Relaxed structures: AlOCl on PtO2

In the stack, the two sheets are strained by up to about 3% to share a cell.

The stack (Al12Cl12O28Pt8), relaxed in r2SCAN+rVV10:
60
Lattice="6.2527 0 0 -3.1264 10.8128 0 0 0 23.8336" pbc="T T F"
O 0 1.803 7.004
O 3.126 1.803 7.004
O 1.563 4.506 7.004
O 4.689 4.506 7.004
O 0 7.209 7.003
O 3.126 7.209 7.003
O -1.563 9.913 7.004
O 1.563 9.913 7.004
Pt 0 -0.001 7.948
Pt 3.126 -0.001 7.948
Pt 1.563 2.703 7.95
Pt 4.69 2.703 7.95
Pt 0 5.406 7.948
Pt 3.126 5.406 7.948
Pt -1.563 8.11 7.948
Pt 1.563 8.11 7.948
O 1.562 0.898 8.892
O 4.689 0.898 8.892
O 0.001 3.603 8.896
O 3.127 3.603 8.896
O -1.564 6.309 8.889
O 1.562 6.309 8.889
O 0.002 9.009 8.893
O 3.128 9.009 8.893
Cl 1.874 1.973 11.843
Cl 5.001 1.973 11.843
Cl -1.252 5.574 11.845
Cl 1.874 5.574 11.845
Cl -1.255 9.181 11.841
Cl 1.871 9.181 11.841
Al 0.31 1.973 13.515
Al 3.436 1.973 13.515
Al 0.309 5.576 13.515
Al 3.435 5.576 13.515
Al 0.312 9.181 13.515
Al 3.438 9.181 13.515
O 0.31 0.17 13.951
O 3.437 0.17 13.951
O 0.31 3.774 13.952
O 3.436 3.774 13.952
O 0.31 7.378 13.952
O 3.436 7.378 13.952
O 1.873 1.972 14.725
O 4.999 1.972 14.725
O -1.253 5.576 14.725
O 1.873 5.576 14.725
O -1.253 9.181 14.725
O 1.874 9.181 14.725
Al 1.873 0.17 15.162
Al 4.999 0.17 15.162
Al 1.873 3.774 15.162
Al 4.999 3.774 15.162
Al -1.253 7.378 15.163
Al 1.873 7.378 15.163
Cl 0.31 0.17 16.835
Cl 3.437 0.17 16.835
Cl 0.309 3.775 16.835
Cl 3.435 3.775 16.835
Cl 0.31 7.379 16.835
Cl 3.436 7.379 16.835
